Relaxed structures: P63/mmc Cr2AlC(0001) on Cmcm YGe(010)

15 cells of Cr2AlC(0001) on 6 of YGe(010), with [11-20] along [100]; the film is strained by +0.9% and −3.3% in the plane and +0.5% along its normal. The learned potential PET-MAD placed the film on the substrate, for up to three pairs of terminations. DFT then relaxed up to 6 Å on each side of the interface, with the rest of the substrate held and the rest of the film rigid, and the same atoms of each slab alone.

The interface (30 Al, 30 C, 60 Cr, 36 Ge and 36 Y atoms), relaxed in r2SCAN+rVV10:
192
Lattice="0 8.5527 0 -11.8267 -4.2763 0 0 0 40.32" pbc="T T F"
Ge -10.847 -0.001 6.705
Ge -6.905 -0.001 6.705
Ge -2.963 -0.001 6.705
Ge -10.847 4.275 6.705
Ge -6.905 4.275 6.705
Ge -2.963 4.275 6.705
Y -8.877 -2.139 6.934
Y -8.877 2.137 6.934
Y -4.934 2.137 6.934
Y -0.992 2.137 6.934
Y -4.934 6.414 6.934
Y -0.992 6.414 6.934
Y -10.842 -0.002 9.525
Y -6.9 -0.002 9.525
Y -2.958 -0.002 9.525
Y -10.842 4.274 9.525
Y -6.9 4.274 9.525
Y -2.958 4.274 9.525
Ge -8.871 -2.138 10.144
Ge -8.871 2.138 10.144
Ge -4.928 2.138 10.144
Ge -0.986 2.138 10.144
Ge -4.928 6.414 10.144
Ge -0.986 6.414 10.144
Ge -10.841 -2.138 11.915
Ge -6.899 -2.138 11.915
Ge -10.841 2.138 11.915
Ge -6.899 2.138 11.915
Ge -2.957 2.138 11.915
Ge -2.957 6.414 11.915
Y -8.87 0 12.49
Y -4.928 0 12.49
Y -0.986 0 12.49
Y -8.87 4.276 12.49
Y -4.928 4.276 12.49
Y -0.986 4.276 12.49
Y -10.841 -2.138 14.874
Y -6.899 -2.138 14.874
Y -10.841 2.138 14.874
Y -6.899 2.138 14.874
Y -2.957 2.138 14.874
Y -2.957 6.414 14.874
Ge -8.87 0 15.449
Ge -4.928 0 15.449
Ge -0.986 0 15.449
Ge -8.87 4.276 15.449
Ge -4.928 4.276 15.449
Ge -0.986 4.276 15.449
Ge -10.839 4.277 17.194
Ge -6.9 4.277 17.248
Ge -10.842 0 17.303
Ge -6.897 0.002 17.275
Ge -2.962 0.002 17.252
Ge -2.96 4.277 17.26
Y -8.861 -2.139 17.824
Y -8.861 2.14 17.821
Y -4.93 2.143 17.843
Y -0.994 2.134 17.822
Y -0.995 6.42 17.824
Y -4.932 6.416 17.85
Y -10.862 4.271 20.106
Y -7.136 0.019 20.345
Y -3.103 0.001 20.253
Y -6.781 4.274 20.258
Y -2.716 4.284 20.312
Y -10.826 -0.001 20.387
Ge -8.977 -2.363 20.821
Ge -0.919 1.941 20.785
Ge -4.901 2.204 20.824
Ge -8.976 2.358 20.828
Ge -4.944 6.397 20.828
Ge -0.923 6.61 20.796
Cr -1.401 -0.022 22.742
Cr -8.577 4.263 22.708
Cr -10.872 -2.758 22.763
Cr -10.875 2.721 22.761
Cr -8.551 -1.378 22.93
Cr -6.089 -0.038 22.942
Cr -8.553 1.34 22.928
Cr -3.824 1.428 22.896
Cr -6.155 2.795 22.892
Cr -1.386 2.892 22.912
Cr -3.873 4.248 22.854
Cr -1.387 5.621 22.911
Cr -6.151 5.715 22.901
Cr -3.821 7.081 22.904
Cr -10.903 -0.021 23.086
C -10.138 4.257 23.783
C -2.993 -0.021 23.87
C -0.636 1.405 23.882
C -7.77 2.825 23.883
C -3.019 2.844 23.912
C -5.421 4.252 23.935
C -7.768 5.686 23.882
C -3.019 5.661 23.91
C -0.637 7.106 23.884
C -10.102 -1.45 24.026
C -5.359 -1.458 24.014
C -7.705 -0.021 23.994
C -10.103 1.408 24.024
C -5.365 1.405 23.999
C -0.656 4.256 24.069
Cr -11.67 4.254 24.935
Cr -9.342 -2.924 24.981
Cr -6.965 -1.469 25.047
Cr -6.963 1.423 25.042
Cr -2.212 1.39 24.98
Cr -4.596 2.842 25.037
Cr -9.342 2.878 24.984
Cr -7.016 4.253 24.97
Cr -2.269 4.253 25.046
Cr -4.593 5.655 25.041
Cr -2.212 7.113 24.984
Cr -11.705 -1.497 25.079
Cr -9.3 -0.022 25.114
Cr -4.546 -0.021 25.051
Cr -11.705 1.453 25.079
Al -10.937 -2.902 27.117
Al -8.579 -1.476 27.125
Al -10.949 -0.02 27.132
Al -6.213 -0.02 27.117
Al -1.471 -0.019 27.089
Al -8.577 1.435 27.123
Al -3.831 1.406 27.118
Al -6.209 2.844 27.116
Al -1.49 2.814 27.121
Al -10.938 2.861 27.118
Al -8.57 4.257 27.118
Al -3.843 4.253 27.135
Al -6.209 5.665 27.118
Al -1.49 5.695 27.122
Al -3.832 7.104 27.118
Cr -9.327 -2.875 29.202
Cr -11.692 -1.449 29.202
Cr -6.962 -1.449 29.202
Cr -9.327 -0.024 29.202
Cr -4.596 -0.024 29.202
Cr -11.692 1.402 29.202
Cr -6.962 1.402 29.202
Cr -2.231 1.402 29.202
Cr -9.327 2.827 29.202
Cr -4.596 2.827 29.202
Cr -11.692 4.253 29.202
Cr -6.962 4.253 29.202
Cr -2.231 4.253 29.202
Cr -4.596 5.678 29.202
Cr -2.231 7.103 29.202
C -10.107 -1.448 30.296
C -5.376 -1.448 30.296
C -7.741 -0.023 30.296
C -3.01 -0.023 30.296
C -10.107 1.402 30.296
C -5.376 1.402 30.296
C -0.645 1.402 30.296
C -7.741 2.828 30.296
C -3.01 2.828 30.296
C -10.107 4.253 30.296
C -5.376 4.253 30.296
C -0.645 4.253 30.296
C -7.741 5.679 30.296
C -3.01 5.679 30.296
C -0.645 7.104 30.296
Cr -10.886 -2.875 31.366
Cr -8.52 -1.45 31.366
Cr -10.886 -0.024 31.366
Cr -6.155 -0.024 31.366
Cr -1.424 -0.024 31.366
Cr -8.52 1.401 31.366
Cr -3.79 1.401 31.366
Cr -10.886 2.827 31.366
Cr -6.155 2.827 31.366
Cr -1.424 2.827 31.366
Cr -8.52 4.252 31.366
Cr -3.79 4.252 31.366
Cr -6.155 5.678 31.366
Cr -1.424 5.678 31.366
Cr -3.79 7.103 31.366
Al -9.297 -2.873 33.544
Al -11.663 -1.447 33.544
Al -6.932 -1.447 33.544
Al -9.297 -0.022 33.544
Al -4.567 -0.022 33.544
Al -11.663 1.403 33.544
Al -6.932 1.403 33.544
Al -2.201 1.403 33.544
Al -9.297 2.829 33.544
Al -4.567 2.829 33.544
Al -11.663 4.254 33.544
Al -6.932 4.254 33.544
Al -2.201 4.254 33.544
Al -4.567 5.68 33.544
Al -2.201 7.105 33.544

The strained slab of P63/mmc Cr2AlC(0001) alone (30 Al, 30 C and 60 Cr atoms), relaxed in r2SCAN+rVV10:
120
Lattice="0 8.5527 0 -11.8267 -4.2763 0 0 0 24" pbc="T T F"
Cr -10.896 -2.874 6.713
Cr -8.53 -1.448 6.713
Cr -10.895 -0.023 6.713
Cr -6.165 -0.023 6.713
Cr -1.434 -0.023 6.713
Cr -8.53 1.402 6.713
Cr -3.799 1.402 6.713
Cr -10.895 2.828 6.713
Cr -6.165 2.828 6.713
Cr -1.434 2.828 6.713
Cr -8.53 4.253 6.713
Cr -3.8 4.253 6.713
Cr -6.165 5.679 6.713
Cr -1.434 5.679 6.713
Cr -3.799 7.104 6.713
C -10.116 -1.448 7.735
C -5.385 -1.448 7.735
C -7.75 -0.023 7.735
C -3.02 -0.023 7.735
C -10.116 1.403 7.735
C -5.385 1.403 7.735
C -0.654 1.403 7.735
C -7.75 2.828 7.735
C -3.02 2.828 7.734
C -10.116 4.253 7.734
C -5.385 4.254 7.735
C -0.654 4.253 7.734
C -7.75 5.679 7.734
C -3.02 5.679 7.734
C -0.654 7.104 7.735
Cr -9.328 -2.876 8.836
Cr -11.694 -1.45 8.836
Cr -6.963 -1.45 8.836
Cr -9.328 -0.025 8.836
Cr -4.598 -0.025 8.836
Cr -11.694 1.401 8.836
Cr -6.963 1.401 8.836
Cr -2.232 1.401 8.836
Cr -9.328 2.826 8.836
Cr -4.598 2.826 8.836
Cr -11.694 4.252 8.836
Cr -6.963 4.252 8.836
Cr -2.232 4.252 8.836
Cr -4.598 5.677 8.836
Cr -2.232 7.103 8.836
Al -10.944 -2.872 10.924
Al -8.579 -1.446 10.924
Al -10.944 -0.021 10.924
Al -6.213 -0.021 10.924
Al -1.483 -0.021 10.924
Al -8.579 1.405 10.924
Al -3.848 1.405 10.924
Al -10.944 2.83 10.924
Al -6.213 2.83 10.924
Al -1.483 2.83 10.924
Al -8.579 4.255 10.924
Al -3.848 4.255 10.924
Al -6.213 5.681 10.924
Al -1.483 5.681 10.924
Al -3.848 7.106 10.924
Cr -9.334 -2.875 13.006
Cr -11.699 -1.45 13.006
Cr -6.969 -1.45 13.006
Cr -9.334 -0.024 13.006
Cr -4.603 -0.024 13.006
Cr -11.699 1.401 13.006
Cr -6.969 1.401 13.006
Cr -2.238 1.401 13.006
Cr -9.334 2.826 13.006
Cr -4.603 2.826 13.006
Cr -11.699 4.252 13.006
Cr -6.969 4.252 13.006
Cr -2.238 4.252 13.006
Cr -4.603 5.677 13.006
Cr -2.238 7.103 13.006
C -10.114 -1.449 14.1
C -5.383 -1.449 14.1
C -7.748 -0.024 14.1
C -3.017 -0.024 14.1
C -10.114 1.402 14.1
C -5.383 1.402 14.1
C -0.652 1.402 14.1
C -7.748 2.827 14.1
C -3.017 2.827 14.1
C -10.114 4.253 14.1
C -5.383 4.253 14.1
C -0.652 4.253 14.1
C -7.748 5.678 14.1
C -3.017 5.678 14.1
C -0.652 7.103 14.1
Cr -10.893 -2.876 15.17
Cr -8.527 -1.45 15.17
Cr -10.893 -0.025 15.17
Cr -6.162 -0.025 15.17
Cr -1.431 -0.025 15.17
Cr -8.527 1.401 15.17
Cr -3.797 1.401 15.17
Cr -10.893 2.826 15.17
Cr -6.162 2.826 15.17
Cr -1.431 2.826 15.17
Cr -8.527 4.251 15.17
Cr -3.797 4.252 15.17
Cr -6.162 5.677 15.17
Cr -1.431 5.677 15.17
Cr -3.797 7.102 15.17
Al -9.304 -2.874 17.348
Al -11.67 -1.448 17.348
Al -6.939 -1.448 17.348
Al -9.304 -0.023 17.348
Al -4.574 -0.023 17.348
Al -11.67 1.403 17.348
Al -6.939 1.403 17.348
Al -2.208 1.403 17.348
Al -9.304 2.828 17.348
Al -4.574 2.828 17.348
Al -11.67 4.254 17.348
Al -6.939 4.254 17.348
Al -2.208 4.254 17.348
Al -4.574 5.679 17.348
Al -2.208 7.105 17.348

The interface (30 Al, 30 C, 60 Cr, 36 Ge and 36 Y atoms), relaxed in r2SCAN+rVV10:
192
Lattice="0 8.5527 0 -11.8267 -4.2763 0 0 0 40.32" pbc="T T F"
Y -10.849 0.006 6.729
Y -6.907 0.006 6.729
Y -2.965 0.006 6.729
Y -10.849 4.282 6.729
Y -6.907 4.282 6.729
Y -2.965 4.282 6.729
Ge -8.877 -2.134 7.167
Ge -8.877 2.143 7.167
Ge -4.935 2.142 7.167
Ge -0.993 2.143 7.167
Ge -4.935 6.419 7.167
Ge -0.993 6.419 7.167
Ge -10.846 -2.136 9.02
Ge -6.904 -2.136 9.02
Ge -10.846 2.14 9.02
Ge -6.904 2.14 9.02
Ge -2.961 2.14 9.02
Ge -2.961 6.416 9.02
Y -8.873 0.001 9.604
Y -4.931 0.001 9.604
Y -0.989 0.001 9.604
Y -8.873 4.277 9.604
Y -4.931 4.277 9.604
Y -0.989 4.277 9.604
Y -10.841 -2.138 11.981
Y -6.899 -2.138 11.981
Y -10.841 2.138 11.981
Y -6.899 2.138 11.981
Y -2.957 2.138 11.981
Y -2.957 6.414 11.981
Ge -8.87 0 12.556
Ge -4.928 0 12.556
Ge -0.986 0 12.556
Ge -8.87 4.276 12.556
Ge -4.928 4.276 12.556
Ge -0.986 4.276 12.556
Ge -10.841 0 14.365
Ge -6.899 0 14.365
Ge -2.957 0 14.365
Ge -10.841 4.276 14.365
Ge -6.899 4.276 14.365
Ge -2.957 4.276 14.365
Y -8.87 -2.138 14.939
Y -8.87 2.138 14.939
Y -4.928 2.138 14.939
Y -0.986 2.138 14.939
Y -4.928 6.415 14.939
Y -0.986 6.414 14.939
Y -10.833 -0.057 17.334
Y -2.968 0.06 17.328
Y -2.971 4.212 17.331
Y -10.829 4.336 17.335
Y -6.906 -0.002 17.372
Y -6.906 4.276 17.372
Ge -8.834 -2.138 17.833
Ge -4.978 2.137 17.822
Ge -8.909 2.142 17.911
Ge -0.987 2.138 17.903
Ge -4.893 6.41 17.894
Ge -0.986 6.414 17.94
Ge -10.779 2.142 19.641
Ge -3.022 6.417 19.622
Y -8.913 -0.2 20.295
Y -0.996 -0.068 20.329
Y -4.883 0.18 20.269
Y -4.881 4.105 20.274
Y -0.992 4.351 20.33
Y -8.915 4.478 20.299
Ge -11.057 -2.136 20.928
Ge -6.646 -2.136 20.864
Ge -7.164 2.141 20.858
Ge -2.796 2.143 20.917
Cr -10.521 2.142 22.754
Cr -1.014 2.139 22.822
Cr -5.777 5.027 22.849
Cr -3.292 6.417 22.756
Cr -10.517 -3.562 22.852
Cr -8.119 -2.136 22.853
Cr -10.519 -0.71 22.851
Cr -5.779 -0.745 22.851
Cr -3.333 0.727 22.867
Cr -8.062 0.774 22.869
Cr -5.735 2.139 22.869
Cr -8.062 3.506 22.869
Cr -3.333 3.558 22.872
Cr -1.011 5.036 22.98
Cr -1.007 7.791 22.977
C -9.693 0.74 23.842
C -9.693 3.541 23.845
C -4.935 6.417 23.849
C -9.711 -2.137 23.907
C -7.339 -0.708 23.914
C -2.609 -0.723 23.928
C -4.951 0.7 23.887
C -0.238 0.711 23.946
C -4.95 3.58 23.888
C -0.238 3.566 23.948
C -7.339 4.987 23.911
C -2.611 5.004 23.933
C -7.29 2.14 23.989
C -2.588 2.14 23.97
C -0.188 6.414 23.991
Cr -11.278 -2.14 25.017
Cr -6.539 -2.138 24.999
Cr -8.926 -0.704 24.977
Cr -4.189 -0.729 24.978
Cr -11.234 0.71 25.026
Cr -6.521 0.694 25.016
Cr -1.811 0.716 25.033
Cr -8.924 2.138 24.984
Cr -4.179 2.136 25.012
Cr -11.235 3.566 25.025
Cr -6.52 3.584 25.014
Cr -1.811 3.561 25.035
Cr -8.923 4.982 24.978
Cr -4.191 5.007 24.982
Cr -1.83 6.416 25.047
Al -10.513 -3.558 27.102
Al -8.154 -2.134 27.077
Al -10.513 -0.715 27.104
Al -5.785 -0.718 27.098
Al -8.158 0.713 27.086
Al -3.432 0.71 27.094
Al -10.506 2.141 27.103
Al -5.788 2.141 27.1
Al -1.062 2.14 27.107
Al -8.157 3.568 27.085
Al -3.432 3.572 27.093
Al -5.786 4.998 27.099
Al -1.051 4.99 27.107
Al -3.432 6.418 27.097
Al -1.051 7.845 27.107
Cr -11.271 -2.139 29.18
Cr -6.54 -2.139 29.18
Cr -8.905 -0.713 29.18
Cr -4.175 -0.713 29.18
Cr -11.271 0.712 29.18
Cr -6.54 0.712 29.18
Cr -1.81 0.712 29.18
Cr -8.905 2.138 29.18
Cr -4.175 2.138 29.18
Cr -11.271 3.563 29.18
Cr -6.54 3.563 29.18
Cr -1.81 3.563 29.18
Cr -8.905 4.989 29.18
Cr -4.175 4.989 29.18
Cr -1.81 6.414 29.18
C -9.685 -2.138 30.273
C -7.32 -0.713 30.273
C -2.589 -0.713 30.273
C -9.685 0.713 30.273
C -4.954 0.713 30.273
C -0.224 0.713 30.273
C -7.32 2.138 30.273
C -2.589 2.138 30.273
C -9.685 3.564 30.273
C -4.954 3.564 30.273
C -0.224 3.564 30.273
C -7.32 4.989 30.273
C -2.589 4.989 30.273
C -4.954 6.415 30.273
C -0.224 6.415 30.273
Cr -10.464 -3.565 31.343
Cr -8.099 -2.139 31.343
Cr -10.464 -0.714 31.343
Cr -5.734 -0.714 31.343
Cr -8.099 0.712 31.343
Cr -3.368 0.712 31.343
Cr -10.464 2.137 31.343
Cr -5.734 2.137 31.343
Cr -1.003 2.137 31.343
Cr -8.099 3.563 31.343
Cr -3.368 3.563 31.343
Cr -5.734 4.988 31.343
Cr -1.003 4.988 31.343
Cr -3.368 6.414 31.343
Cr -1.003 7.839 31.343
Al -11.241 -2.137 33.522
Al -6.51 -2.137 33.522
Al -8.876 -0.712 33.522
Al -4.145 -0.711 33.522
Al -11.241 0.714 33.522
Al -6.51 0.714 33.522
Al -1.78 0.714 33.522
Al -8.876 2.139 33.522
Al -4.145 2.139 33.522
Al -11.241 3.565 33.522
Al -6.51 3.565 33.522
Al -1.78 3.565 33.522
Al -8.876 4.99 33.522
Al -4.145 4.99 33.522
Al -1.78 6.416 33.522

The interface (30 Al, 30 C, 60 Cr, 36 Ge and 36 Y atoms), relaxed in r2SCAN+rVV10:
192
Lattice="0 8.5527 0 -11.8267 -4.2763 0 0 0 40.32" pbc="T T F"
Ge -10.847 -0.001 6.726
Ge -6.905 -0.001 6.726
Ge -2.963 -0.001 6.726
Ge -10.847 4.275 6.726
Ge -6.905 4.275 6.726
Ge -2.963 4.275 6.726
Y -8.877 -2.139 6.955
Y -8.877 2.137 6.955
Y -4.934 2.137 6.955
Y -0.992 2.137 6.955
Y -4.934 6.414 6.955
Y -0.992 6.414 6.955
Y -10.842 -0.002 9.546
Y -6.9 -0.002 9.546
Y -2.958 -0.002 9.546
Y -10.842 4.274 9.546
Y -6.9 4.274 9.546
Y -2.958 4.274 9.546
Ge -8.871 -2.138 10.165
Ge -8.871 2.138 10.165
Ge -4.928 2.138 10.165
Ge -0.986 2.138 10.165
Ge -4.928 6.414 10.165
Ge -0.986 6.414 10.165
Ge -10.841 -2.138 11.936
Ge -6.899 -2.138 11.936
Ge -10.841 2.138 11.936
Ge -6.899 2.138 11.936
Ge -2.957 2.138 11.936
Ge -2.957 6.414 11.936
Y -8.87 0 12.511
Y -4.928 0 12.511
Y -0.986 0 12.511
Y -8.87 4.276 12.511
Y -4.928 4.276 12.511
Y -0.986 4.276 12.511
Y -10.841 -2.138 14.895
Y -6.899 -2.138 14.895
Y -10.841 2.138 14.895
Y -6.899 2.138 14.895
Y -2.957 2.138 14.895
Y -2.957 6.414 14.895
Ge -8.87 0 15.47
Ge -4.928 0 15.47
Ge -0.986 0 15.47
Ge -8.87 4.276 15.47
Ge -4.928 4.276 15.47
Ge -0.986 4.276 15.47
Ge -10.827 -0.005 17.277
Ge -6.906 -0.008 17.276
Ge -2.967 -0.013 17.255
Ge -10.833 4.266 17.254
Ge -6.898 4.268 17.275
Ge -2.975 4.268 17.273
Y -0.982 2.13 17.807
Y -0.983 6.402 17.819
Y -8.863 -2.156 17.862
Y -8.854 2.141 17.856
Y -4.952 2.13 17.866
Y -4.953 6.403 17.877
Y -2.983 -0.043 20.222
Y -10.905 4.211 20.228
Y -10.874 0.022 20.277
Y -6.994 0.02 20.27
Y -6.83 4.226 20.259
Y -2.851 4.278 20.264
Ge -0.969 2.065 20.587
Ge -0.983 6.439 20.672
Ge -8.923 -2.269 20.755
Ge -4.859 2.117 20.806
Ge -4.995 6.428 20.803
Ge -8.878 2.214 20.854
Al -1.258 -0.262 22.886
Al -10.684 2.479 22.938
Al -10.651 -3.005 22.975
Al -3.58 1.108 23.032
Al -5.982 2.528 23.044
Al -1.225 2.614 23.022
Al -8.405 4.01 22.982
Al -1.246 5.375 23.014
Al -5.941 5.473 23.041
Al -3.547 6.874 22.977
Al -8.251 -1.631 23.066
Al -5.947 -0.303 23.081
Al -8.281 1.061 23.071
Al -3.619 3.984 23.126
Al -10.667 -0.277 23.182
Cr -11.453 3.995 25.033
Cr -9.077 -3.13 25.065
Cr -11.443 -1.71 25.096
Cr -6.707 -1.713 25.11
Cr -9.069 -0.276 25.125
Cr -4.359 -0.281 25.092
Cr -11.45 1.153 25.106
Cr -6.712 1.156 25.121
Cr -1.976 1.152 25.068
Cr -9.08 2.563 25.069
Cr -4.35 2.562 25.097
Cr -6.711 3.994 25.076
Cr -1.962 3.995 25.117
Cr -4.351 5.419 25.091
Cr -1.979 6.843 25.054
C -2.761 -0.281 26.144
C -9.866 3.995 26.132
C -9.86 -1.713 26.175
C -5.126 -1.708 26.18
C -7.488 -0.279 26.198
C -5.127 1.142 26.186
C -0.397 1.136 26.152
C -9.863 1.153 26.18
C -7.5 2.576 26.17
C -2.76 2.566 26.172
C -5.129 3.995 26.17
C -0.392 3.998 26.193
C -7.498 5.417 26.165
C -2.76 5.426 26.164
C -0.401 6.859 26.15
Cr -10.643 -3.142 27.24
Cr -1.177 -0.278 27.231
Cr -10.647 2.587 27.242
Cr -8.283 3.999 27.236
Cr -3.538 6.851 27.244
Cr -8.279 -1.713 27.259
Cr -10.642 -0.28 27.265
Cr -5.907 -0.282 27.269
Cr -3.539 1.141 27.251
Cr -8.282 1.153 27.265
Cr -5.914 2.582 27.259
Cr -1.177 2.563 27.258
Cr -3.544 3.998 27.253
Cr -5.913 5.414 27.258
Cr -1.181 5.432 27.258
Al -9.036 -3.132 29.333
Al -11.401 -1.706 29.333
Al -6.67 -1.706 29.333
Al -9.036 -0.281 29.333
Al -4.305 -0.281 29.333
Al -11.401 1.145 29.333
Al -6.67 1.144 29.333
Al -1.939 1.145 29.333
Al -9.036 2.57 29.333
Al -4.305 2.57 29.333
Al -11.401 3.995 29.333
Al -6.67 3.995 29.333
Al -1.939 3.995 29.333
Al -4.305 5.421 29.333
Al -1.939 6.846 29.333
Cr -10.626 -3.13 31.438
Cr -8.26 -1.704 31.438
Cr -10.626 -0.279 31.438
Cr -5.895 -0.279 31.438
Cr -1.164 -0.279 31.438
Cr -8.26 1.147 31.438
Cr -3.53 1.147 31.438
Cr -10.626 2.572 31.438
Cr -5.895 2.572 31.438
Cr -1.164 2.572 31.438
Cr -8.26 3.997 31.438
Cr -3.53 3.997 31.438
Cr -5.895 5.423 31.438
Cr -1.164 5.423 31.438
Cr -3.53 6.848 31.438
C -9.849 -1.705 32.547
C -5.118 -1.705 32.547
C -7.483 -0.28 32.547
C -2.753 -0.28 32.547
C -9.849 1.146 32.547
C -5.118 1.146 32.547
C -0.387 1.146 32.547
C -7.483 2.571 32.547
C -2.753 2.571 32.547
C -9.849 3.997 32.547
C -5.118 3.997 32.547
C -0.387 3.997 32.547
C -7.483 5.422 32.547
C -2.753 5.422 32.547
C -0.387 6.848 32.547
Cr -9.069 -3.132 33.583
Cr -11.435 -1.706 33.583
Cr -6.704 -1.706 33.583
Cr -9.069 -0.281 33.583
Cr -4.339 -0.281 33.583
Cr -11.435 1.145 33.583
Cr -6.704 1.145 33.583
Cr -1.973 1.145 33.583
Cr -9.069 2.57 33.583
Cr -4.339 2.57 33.583
Cr -11.435 3.995 33.583
Cr -6.704 3.995 33.583
Cr -1.973 3.995 33.583
Cr -4.339 5.421 33.583
Cr -1.973 6.846 33.583

The strained slab of P63/mmc Cr2AlC(0001) alone (30 Al, 30 C and 60 Cr atoms), relaxed in r2SCAN+rVV10:
120
Lattice="0 8.5527 0 -11.8267 -4.2763 0 0 0 24" pbc="T T F"
Al -10.687 -3.159 6.76
Al -8.324 -1.733 6.762
Al -10.687 -0.308 6.761
Al -5.961 -0.307 6.763
Al -1.228 -0.306 6.762
Al -8.324 1.118 6.762
Al -3.593 1.117 6.762
Al -10.687 2.542 6.76
Al -5.961 2.544 6.763
Al -1.227 2.544 6.763
Al -8.324 3.969 6.762
Al -3.593 3.968 6.762
Al -5.961 5.395 6.763
Al -1.228 5.395 6.763
Al -3.593 6.819 6.762
Cr -9.094 -3.16 8.851
Cr -11.46 -1.734 8.85
Cr -6.73 -1.734 8.853
Cr -9.094 -0.309 8.852
Cr -4.365 -0.309 8.851
Cr -11.46 1.116 8.85
Cr -6.73 1.117 8.853
Cr -1.999 1.117 8.851
Cr -9.094 2.542 8.851
Cr -4.365 2.542 8.851
Cr -11.46 3.967 8.85
Cr -6.73 3.968 8.853
Cr -1.999 3.968 8.851
Cr -4.365 5.393 8.851
Cr -1.999 6.818 8.851
C -9.878 -1.733 9.936
C -5.147 -1.733 9.936
C -7.512 -0.308 9.937
C -2.782 -0.308 9.935
C -9.878 1.118 9.936
C -5.147 1.118 9.936
C -0.416 1.118 9.934
C -7.512 2.543 9.937
C -2.782 2.543 9.935
C -9.878 3.969 9.935
C -5.147 3.969 9.936
C -0.416 3.969 9.935
C -7.512 5.394 9.937
C -2.782 5.394 9.935
C -0.416 6.82 9.935
Cr -10.662 -3.157 11.017
Cr -8.296 -1.732 11.019
Cr -10.662 -0.306 11.018
Cr -5.931 -0.306 11.019
Cr -1.2 -0.306 11.017
Cr -8.296 1.119 11.019
Cr -3.565 1.119 11.018
Cr -10.662 2.545 11.018
Cr -5.931 2.544 11.018
Cr -1.2 2.544 11.017
Cr -8.296 3.97 11.018
Cr -3.565 3.97 11.018
Cr -5.931 5.395 11.018
Cr -1.2 5.395 11.017
Cr -3.565 6.821 11.018
Al -9.056 -3.161 13.101
Al -11.421 -1.735 13.101
Al -6.691 -1.735 13.101
Al -9.056 -0.31 13.101
Al -4.325 -0.31 13.101
Al -11.421 1.116 13.101
Al -6.691 1.116 13.101
Al -1.96 1.116 13.101
Al -9.056 2.541 13.101
Al -4.325 2.541 13.101
Al -11.421 3.967 13.101
Al -6.691 3.967 13.101
Al -1.96 3.967 13.101
Al -4.325 5.392 13.101
Al -1.96 6.817 13.101
Cr -10.646 -3.159 15.206
Cr -8.281 -1.733 15.206
Cr -10.646 -0.308 15.206
Cr -5.915 -0.308 15.206
Cr -1.185 -0.308 15.206
Cr -8.281 1.118 15.206
Cr -3.55 1.118 15.206
Cr -10.646 2.543 15.206
Cr -5.915 2.543 15.206
Cr -1.185 2.543 15.206
Cr -8.281 3.969 15.206
Cr -3.55 3.969 15.206
Cr -5.915 5.394 15.206
Cr -1.185 5.394 15.206
Cr -3.55 6.819 15.206
C -9.869 -1.734 16.315
C -5.138 -1.734 16.315
C -7.504 -0.308 16.315
C -2.773 -0.308 16.315
C -9.869 1.117 16.315
C -5.138 1.117 16.315
C -0.408 1.117 16.315
C -7.504 2.542 16.315
C -2.773 2.543 16.315
C -9.869 3.968 16.315
C -5.138 3.968 16.315
C -0.408 3.968 16.315
C -7.504 5.393 16.315
C -2.773 5.393 16.315
C -0.408 6.819 16.315
Cr -9.09 -3.161 17.351
Cr -11.455 -1.735 17.351
Cr -6.724 -1.735 17.351
Cr -9.09 -0.31 17.351
Cr -4.359 -0.31 17.351
Cr -11.455 1.116 17.351
Cr -6.724 1.116 17.351
Cr -1.994 1.116 17.351
Cr -9.09 2.541 17.351
Cr -4.359 2.541 17.351
Cr -11.455 3.967 17.351
Cr -6.724 3.967 17.351
Cr -1.994 3.967 17.351
Cr -4.359 5.392 17.351
Cr -1.994 6.818 17.351
